Relaxed structures: Pnma SrRuO3(100) on Cmc21 Sr2Nb2O7(010)

1 cell of SrRuO3(100) on 2 of Sr2Nb2O7(010), with [001] along [001]; the film is strained by +2.6% and +0.9% in the plane and −1.9% along its normal. The learned potential PET-MAD placed the film on the substrate, for up to three pairs of terminations. DFT then relaxed up to 6 Å on each side of the interface, with the rest of the substrate held and the rest of the film rigid, and the same atoms of each slab alone.

The interface (16 Nb, 86 O, 10 Ru and 26 Sr atoms), relaxed in r2SCAN+rVV10:
138
Lattice="0 5.7132 0 -7.9218 0 0 0 0 53.76" pbc="T T F"
O -7.919 1.044 7.168
O -3.958 1.044 7.168
O -7.919 3.892 7.546
O -3.958 3.892 7.546
Sr -5.94 2.408 7.857
Sr -1.979 2.408 7.857
Nb -7.917 5.456 8.44
Nb -3.957 5.456 8.44
O -5.94 5.666 8.821
O -1.979 5.666 8.821
O -7.92 1.749 9.848
O -3.959 1.749 9.848
O -7.92 4.607 10.393
O -3.959 4.607 10.393
Nb -7.91 2.877 11.304
Nb -3.949 2.877 11.304
Sr -5.936 0.021 11.456
Sr -1.975 0.021 11.456
O -5.94 2.993 11.538
O -1.979 2.993 11.538
O -3.961 1.424 12.645
O 0 1.424 12.645
O -3.961 4.28 13.061
O 0 4.28 13.061
O -5.941 0.142 14.156
O -1.98 0.142 14.156
Sr -5.941 2.875 14.23
Sr -1.98 2.875 14.23
Nb -3.961 0.006 14.407
Nb 0 0.006 14.407
O -3.961 1.74 15.325
O 0 1.74 15.325
O -3.961 4.558 15.828
O 0 4.558 15.828
O -5.941 2.883 16.88
O -1.98 2.883 16.88
Nb -3.961 2.689 17.182
Nb 0 2.689 17.182
O -3.961 1.18 18.194
O 0 1.18 18.194
Sr -5.941 5.352 18.35
Sr -1.98 5.352 18.35
O -3.961 3.9 18.596
O 0 3.9 18.596
O -5.941 1.043 20.436
O -1.98 1.043 20.436
Sr -3.961 2.495 20.682
Sr 0 2.495 20.682
O -5.941 4.036 20.838
O -1.98 4.036 20.838
Nb -5.941 5.546 21.85
Nb -1.98 5.546 21.85
O -3.961 0.026 22.152
O 0 0.026 22.152
O -5.941 1.701 23.204
O -1.98 1.701 23.204
O -5.941 4.597 23.707
O -1.98 4.597 23.707
Nb -5.941 2.863 24.625
Nb -1.98 2.863 24.625
Sr -3.961 0.018 24.802
Sr 0 0.018 24.802
O -3.961 2.998 24.876
O 0 2.998 24.876
O -5.941 1.424 25.971
O -1.98 1.424 25.971
O -5.941 4.28 26.387
O -1.98 4.28 26.387
O -3.961 0.125 27.478
O 0 0.25 27.487
Sr -3.961 2.942 27.608
Sr 0 2.967 27.614
Nb -5.929 0.091 27.673
Nb -1.993 0.091 27.672
O -5.925 1.717 28.733
O -1.996 1.717 28.733
O -6.127 4.576 29.071
O -1.795 4.576 29.071
O 0 2.798 30.196
O -3.961 3.182 30.18
Sr 0 0.188 30.411
Nb -5.905 2.966 30.571
Nb -2.018 2.966 30.571
O -5.847 1.335 31.539
O -2.075 1.336 31.539
O -6.224 4.348 31.872
O -1.697 4.348 31.872
Sr -3.961 5.622 32.839
Ru -5.973 2.699 33.121
Ru -1.949 2.699 33.121
O -3.961 3.013 33.142
O 0 2.345 33.215
Sr 0.001 5.471 33.551
O -5.673 1.029 34.292
O -2.248 1.029 34.293
O -6.199 3.94 34.722
O -1.722 3.94 34.722
Sr -3.961 2.696 35.705
O 0.001 0.17 35.949
O -3.96 5.231 35.895
Ru -5.909 5.566 35.907
Ru -2.012 5.566 35.907
Sr 0.001 2.702 36.008
O -5.694 1.448 37.059
O -2.227 1.448 37.059
O -6.148 4.319 37.424
O -1.772 4.318 37.424
Sr -3.96 5.589 38.484
O 0.001 2.398 38.585
Ru -5.941 2.713 38.605
Ru -1.98 2.713 38.605
O -3.96 3.029 38.625
Sr 0.001 5.551 38.726
O -5.713 1.119 39.802
O -2.207 1.119 39.802
O -6.168 3.976 40.12
O -1.753 3.976 40.12
Sr -3.96 2.695 41.196
O 0.001 0.172 41.297
O -3.96 5.254 41.337
Ru -5.941 5.57 41.317
Ru -1.98 5.57 41.317
Sr 0.001 2.732 41.438
O -5.713 1.451 42.514
O -2.207 1.451 42.514
O -6.168 4.308 42.831
O -1.753 4.308 42.831
Sr -3.96 5.589 43.907
O 0.001 2.398 44.009
Ru -5.941 2.713 44.029
Ru -1.98 2.713 44.029
O -3.96 3.029 44.048
Sr 0.001 5.551 44.15
O -5.713 1.119 45.226
O -2.207 1.119 45.226
O -6.168 3.976 45.543
O -1.753 3.976 45.543
Sr -3.96 2.695 46.619

The strained slab of Pnma SrRuO3(100) alone (30 O, 10 Ru and 10 Sr atoms), relaxed in r2SCAN+rVV10:
50
Lattice="0 5.7132 0 -7.9218 0 0 0 0 26.88" pbc="T T F"
Sr 0 5.637 6.85
O 0 2.358 6.931
O -3.961 2.911 6.975
Ru -5.854 2.626 7.135
Ru -2.067 2.626 7.135
O -5.73 0.887 7.699
O -2.191 0.887 7.699
O -6.316 4.191 8.011
O -1.606 4.191 8.011
O 0 0.204 9.399
Ru -5.916 5.573 9.37
Ru -2.006 5.572 9.37
Sr -3.961 2.811 9.549
O -3.961 5.289 9.496
Sr 0 2.783 9.595
O -5.733 1.492 10.589
O -2.189 1.491 10.59
O -6.17 4.283 10.938
O -1.752 4.282 10.938
Sr -3.961 5.591 12.033
O 0 2.4 12.135
Ru -5.942 2.716 12.155
Ru -1.981 2.716 12.155
O -3.961 3.031 12.174
Sr 0 5.553 12.276
O -5.714 1.121 13.352
O -2.208 1.121 13.352
O -6.169 3.978 13.669
O -1.753 3.978 13.669
Sr -3.961 2.697 14.745
O 0 0.174 14.847
O -3.961 5.256 14.886
Ru -5.942 5.572 14.866
Ru -1.981 5.572 14.866
Sr 0 2.734 14.988
O -5.714 1.453 16.064
O -2.208 1.453 16.064
O -6.169 4.31 16.381
O -1.753 4.31 16.381
Sr -3.961 5.591 17.457
O 0 2.4 17.558
Ru -5.942 2.716 17.578
Ru -1.981 2.716 17.578
O -3.961 3.031 17.598
Sr 0 5.553 17.699
O -5.714 1.121 18.776
O -2.208 1.121 18.776
O -6.169 3.978 19.093
O -1.753 3.978 19.093
Sr -3.961 2.697 20.169

The interface (16 Nb, 86 O, 10 Ru and 26 Sr atoms), relaxed in r2SCAN+rVV10:
138
Lattice="0 5.7132 0 -7.9218 0 0 0 0 53.76" pbc="T T F"
O -7.919 1.044 7.114
O -3.958 1.044 7.114
O -7.919 3.892 7.492
O -3.958 3.892 7.492
Sr -5.94 2.408 7.803
Sr -1.979 2.408 7.803
Nb -7.917 5.456 8.386
Nb -3.957 5.456 8.386
O -5.94 5.666 8.768
O -1.979 5.666 8.768
O -7.92 1.749 9.795
O -3.959 1.749 9.795
O -7.92 4.607 10.339
O -3.959 4.607 10.339
Nb -7.91 2.877 11.25
Nb -3.949 2.877 11.25
Sr -5.936 0.021 11.402
Sr -1.975 0.021 11.402
O -5.94 2.993 11.484
O -1.979 2.993 11.484
O -3.961 1.424 12.591
O 0 1.424 12.591
O -3.961 4.28 13.007
O 0 4.28 13.007
O -5.941 0.142 14.102
O -1.98 0.142 14.102
Sr -5.941 2.875 14.177
Sr -1.98 2.875 14.177
Nb -3.961 0.006 14.353
Nb 0 0.006 14.353
O -3.961 1.74 15.271
O 0 1.74 15.271
O -3.961 4.558 15.774
O 0 4.558 15.774
O -5.941 2.883 16.826
O -1.98 2.883 16.826
Nb -3.961 2.689 17.128
Nb 0 2.689 17.128
O -3.961 1.18 18.14
O 0 1.18 18.14
Sr -5.941 5.352 18.296
Sr -1.98 5.352 18.296
O -3.961 3.9 18.542
O 0 3.9 18.542
O -5.941 1.043 20.383
O -1.98 1.043 20.383
Sr -3.961 2.495 20.628
Sr 0 2.495 20.628
O -5.941 4.036 20.784
O -1.98 4.036 20.784
Nb -5.941 5.546 21.796
Nb -1.98 5.546 21.796
O -3.961 0.026 22.098
O 0 0.026 22.098
O -5.941 1.701 23.151
O -1.98 1.701 23.151
O -5.941 4.597 23.653
O -1.98 4.597 23.653
Nb -5.941 2.863 24.571
Nb -1.98 2.863 24.571
Sr -3.961 0.018 24.748
Sr 0 0.018 24.748
O -3.961 2.998 24.822
O 0 2.998 24.822
O -5.941 1.424 25.917
O -1.98 1.424 25.917
O -5.941 4.28 26.333
O -1.98 4.28 26.333
O -3.961 0.139 27.436
O 0 0.138 27.437
Sr -3.961 2.892 27.514
Sr 0 2.892 27.514
Nb -5.941 0.033 27.666
Nb -1.98 0.036 27.667
O -5.941 1.753 28.578
O -1.98 1.753 28.568
O -5.941 4.605 29.121
O -1.981 4.609 29.124
O -7.919 2.865 30.136
O -3.964 2.864 30.137
Nb -5.941 2.662 30.514
Nb -1.98 2.667 30.515
Sr -3.952 5.354 31.084
Sr -0.009 5.354 31.084
O -5.942 1.085 31.348
O -1.98 1.081 31.325
O -5.941 3.893 31.89
O -1.98 3.877 31.896
O -3.879 5.62 33.466
O -0.082 5.62 33.466
Sr -5.941 4.438 34.359
Ru -3.944 1.428 34.514
Ru -0.017 1.428 34.514
Sr -1.981 4.334 34.473
O -5.941 1.356 34.582
O -1.98 1.723 34.619
O -7.759 3.116 35.631
O -4.124 3.116 35.631
O -3.815 0.109 36.196
O -0.146 0.109 36.196
Sr -5.941 1.408 37.125
Sr -1.981 1.407 37.336
O -1.98 3.955 37.276
Ru -3.95 4.245 37.269
Ru -0.011 4.245 37.269
O -5.941 4.497 37.331
O -7.731 2.596 38.44
O -4.152 2.595 38.44
O -3.75 5.435 38.855
O -0.211 5.435 38.855
Sr -5.941 4.156 39.868
O -5.941 1.003 40.009
Ru -3.961 1.319 39.989
Ru 0 1.319 39.989
O -1.981 1.634 39.969
Sr -1.981 4.194 40.11
O -7.695 2.913 41.186
O -4.188 2.913 41.186
O -3.734 0.056 41.503
O -0.227 0.056 41.503
Sr -5.941 1.337 42.579
O -1.981 3.86 42.681
Ru -3.961 4.175 42.701
Ru 0 4.175 42.701
O -5.941 4.491 42.72
Sr -1.981 1.3 42.822
O -7.695 2.581 43.898
O -4.188 2.581 43.898
O -3.734 5.438 44.215
O -0.227 5.438 44.215
Sr -5.941 4.156 45.291
O -5.941 1.003 45.432
Ru -3.961 1.319 45.412
Ru 0 1.319 45.412
O -1.981 1.634 45.393
Sr -1.981 4.194 45.533
O -7.695 2.913 46.61
O -4.188 2.913 46.61

The strained slab of Pnma SrRuO3(100) alone (30 O, 10 Ru and 10 Sr atoms), relaxed in r2SCAN+rVV10:
50
Lattice="0 5.7132 0 -7.9218 0 0 0 0 26.88" pbc="T T F"
O -3.855 0.086 6.909
O -0.103 0.085 6.908
Ru -3.931 1.607 7.91
Ru -0.027 1.607 7.91
Sr -5.94 4.701 7.917
O -5.94 1.568 7.986
O -1.979 1.967 8.003
Sr -1.979 4.579 8.072
O -7.748 3.327 9.087
O -4.132 3.327 9.087
O -3.797 0.319 9.634
O -0.161 0.319 9.634
Sr -5.94 1.651 10.546
O -1.979 4.168 10.727
Ru -3.952 4.46 10.722
Ru -0.006 4.46 10.722
O -5.94 4.742 10.747
Sr -1.979 1.629 10.793
O -7.716 2.82 11.892
O -4.164 2.82 11.892
O -3.746 5.661 12.302
O -0.212 5.661 12.302
Sr -5.94 4.382 13.319
Ru -7.92 1.544 13.44
Ru -3.959 1.544 13.44
O -1.979 1.859 13.42
O -5.94 1.228 13.46
Sr -1.979 4.419 13.561
O -7.693 3.138 14.637
O -4.187 3.138 14.637
O -3.732 0.282 14.954
O -0.226 0.282 14.954
Sr -5.94 1.563 16.031
O -1.979 4.085 16.132
Ru -7.92 4.401 16.152
Ru -3.959 4.401 16.152
O -5.94 4.716 16.172
Sr -1.979 1.525 16.273
O -7.693 2.806 17.349
O -4.187 2.806 17.349
O -3.732 5.663 17.666
O -0.226 5.663 17.666
Sr -5.94 4.382 18.742
O -1.979 1.859 18.844
O -5.94 1.228 18.884
Ru -7.92 1.544 18.864
Ru -3.959 1.544 18.864
Sr -1.979 4.419 18.985
O -7.693 3.138 20.061
O -4.187 3.138 20.061

The interface (16 Nb, 86 O, 10 Ru and 26 Sr atoms), relaxed in r2SCAN+rVV10:
138
Lattice="0 5.7132 0 -7.9218 0 0 0 0 53.76" pbc="T T F"
O -7.919 1.044 6.999
O -3.958 1.044 6.999
O -7.919 3.892 7.377
O -3.958 3.892 7.377
Sr -5.94 2.408 7.688
Sr -1.979 2.408 7.688
Nb -7.917 5.456 8.271
Nb -3.957 5.456 8.271
O -5.94 5.666 8.653
O -1.979 5.666 8.653
O -7.92 1.749 9.68
O -3.959 1.749 9.68
O -7.92 4.607 10.225
O -3.959 4.607 10.225
Nb -7.91 2.877 11.135
Nb -3.949 2.877 11.135
Sr -5.936 0.021 11.287
Sr -1.975 0.021 11.287
O -5.94 2.993 11.37
O -1.979 2.993 11.37
O -3.961 1.424 12.476
O 0 1.424 12.476
O -3.961 4.28 12.892
O 0 4.28 12.892
O -5.941 0.142 13.988
O -1.98 0.142 13.988
Sr -5.941 2.875 14.062
Sr -1.98 2.875 14.062
Nb -3.961 0.006 14.239
Nb 0 0.006 14.239
O -3.961 1.74 15.156
O 0 1.74 15.156
O -3.961 4.558 15.659
O 0 4.558 15.659
O -5.941 2.883 16.712
O -1.98 2.883 16.712
Nb -3.961 2.689 17.014
Nb 0 2.689 17.014
O -3.961 1.18 18.026
O 0 1.18 18.026
Sr -5.941 5.352 18.182
Sr -1.98 5.352 18.182
O -3.961 3.9 18.427
O 0 3.9 18.427
O -5.941 1.043 20.268
O -1.98 1.043 20.268
Sr -3.961 2.495 20.513
Sr 0 2.495 20.513
O -5.941 4.036 20.67
O -1.98 4.036 20.67
Nb -5.941 5.546 21.681
Nb -1.98 5.546 21.681
O -3.961 0.026 21.983
O 0 0.026 21.983
O -5.941 1.701 23.036
O -1.98 1.701 23.036
O -5.941 4.597 23.539
O -1.98 4.597 23.539
Nb -5.941 2.863 24.457
Nb -1.98 2.863 24.457
Sr -3.961 0.018 24.633
Sr 0 0.018 24.633
O -3.961 2.998 24.708
O 0 2.998 24.708
O -5.941 1.424 25.803
O -1.98 1.424 25.803
O -5.941 4.28 26.219
O -1.98 4.28 26.219
O 0.001 0.234 27.261
O -3.96 0.034 27.381
Sr -7.919 2.888 27.419
Sr -3.962 2.899 27.367
Nb -5.958 0.029 27.558
Nb -1.963 0.027 27.552
O -5.871 1.748 28.461
O -2.046 1.747 28.465
O -6.163 4.591 28.993
O -1.757 4.587 28.984
O -7.919 2.486 30.016
O -3.958 3.095 30.009
Nb -5.949 2.707 30.371
Nb -1.978 2.702 30.359
Sr -7.916 5.662 31.042
Sr -3.957 5.25 31.248
O -5.708 1.189 31.304
O -2.202 1.206 31.338
O -6.172 3.936 31.723
O -1.733 3.952 31.688
O -7.876 1.482 33.151
O -3.939 4.229 33.469
Sr -1.829 2.971 34.098
Sr -5.878 2.894 34.203
Ru -7.785 0.155 34.422
Ru -3.83 0.045 34.523
O -5.788 0.342 34.526
O -1.837 5.565 34.506
O -3.654 1.815 35.523
O -7.584 4.291 35.701
O -0.084 1.578 35.851
O -3.99 4.604 36.19
Sr -1.841 0.077 37.099
Sr -5.889 0.104 37.213
O -5.822 2.657 37.194
Ru -7.808 2.946 37.164
Ru -3.855 2.953 37.176
O -1.862 3.243 37.228
O -3.653 1.302 38.335
O -0.133 1.434 38.459
O -7.593 4.331 38.606
O -4.057 4.149 38.776
Sr -1.882 2.926 39.775
Ru -7.823 0.089 39.896
Ru -3.862 0.089 39.896
O -5.843 0.404 39.876
O -1.882 5.486 39.916
Sr -5.843 2.964 40.017
O -3.635 1.683 41.093
O -0.129 1.683 41.093
O -7.596 4.54 41.41
O -4.09 4.54 41.41
Sr -1.882 0.107 42.486
O -5.843 2.63 42.588
Ru -7.823 2.945 42.608
Ru -3.862 2.945 42.608
O -1.882 3.261 42.627
Sr -5.843 0.07 42.729
O -3.635 1.351 43.805
O -0.129 1.351 43.805
O -7.596 4.207 44.122
O -4.09 4.207 44.122
Sr -1.882 2.926 45.198
Ru -7.823 0.089 45.319
Ru -3.862 0.089 45.319
O -5.843 0.404 45.3
O -1.882 5.486 45.339
Sr -5.843 2.964 45.441
O -3.635 1.683 46.517
O -7.596 4.54 46.834

The strained slab of Pnma SrRuO3(100) alone (30 O, 10 Ru and 10 Sr atoms), relaxed in r2SCAN+rVV10:
50
Lattice="0 5.7132 0 -7.9218 0 0 0 0 26.88" pbc="T T F"
O -7.604 1.893 6.823
O -3.669 4.342 6.946
O -1.585 0.082 7.944
Ru -3.584 0.169 7.926
Ru -7.536 0.404 7.873
O -5.545 0.482 7.983
Sr -5.548 3.075 8.026
Sr -1.551 3.191 7.98
O -3.423 1.925 9.081
O -7.399 4.459 9.195
O -7.726 1.666 9.473
O -3.757 4.721 9.651
Sr -1.619 0.266 10.613
Sr -5.652 0.263 10.728
O -5.587 2.836 10.702
Ru -7.567 3.12 10.72
Ru -3.618 3.118 10.728
O -1.626 3.412 10.716
O -3.414 1.492 11.889
O -7.835 1.651 12.033
O -7.354 4.527 12.138
O -3.826 4.337 12.296
Sr -1.652 3.112 13.319
Ru -7.594 0.275 13.44
Ru -3.633 0.275 13.44
O -5.613 0.59 13.42
O -1.652 5.672 13.46
Sr -5.613 3.15 13.561
O -7.821 1.869 14.637
O -3.405 1.869 14.637
O -7.367 4.726 14.954
O -3.86 4.726 14.954
Sr -1.652 0.293 16.031
O -5.613 2.816 16.132
Ru -7.594 3.131 16.152
Ru -3.633 3.131 16.152
O -1.652 3.447 16.172
Sr -5.613 0.256 16.273
O -7.821 1.537 17.349
O -3.405 1.537 17.349
O -7.367 4.394 17.666
O -3.86 4.394 17.666
Sr -1.652 3.112 18.742
O -5.613 0.59 18.844
Ru -7.594 0.275 18.864
Ru -3.633 0.275 18.864
O -1.652 5.672 18.884
Sr -5.613 3.15 18.985
O -3.405 1.869 20.061
O -7.367 4.726 20.378
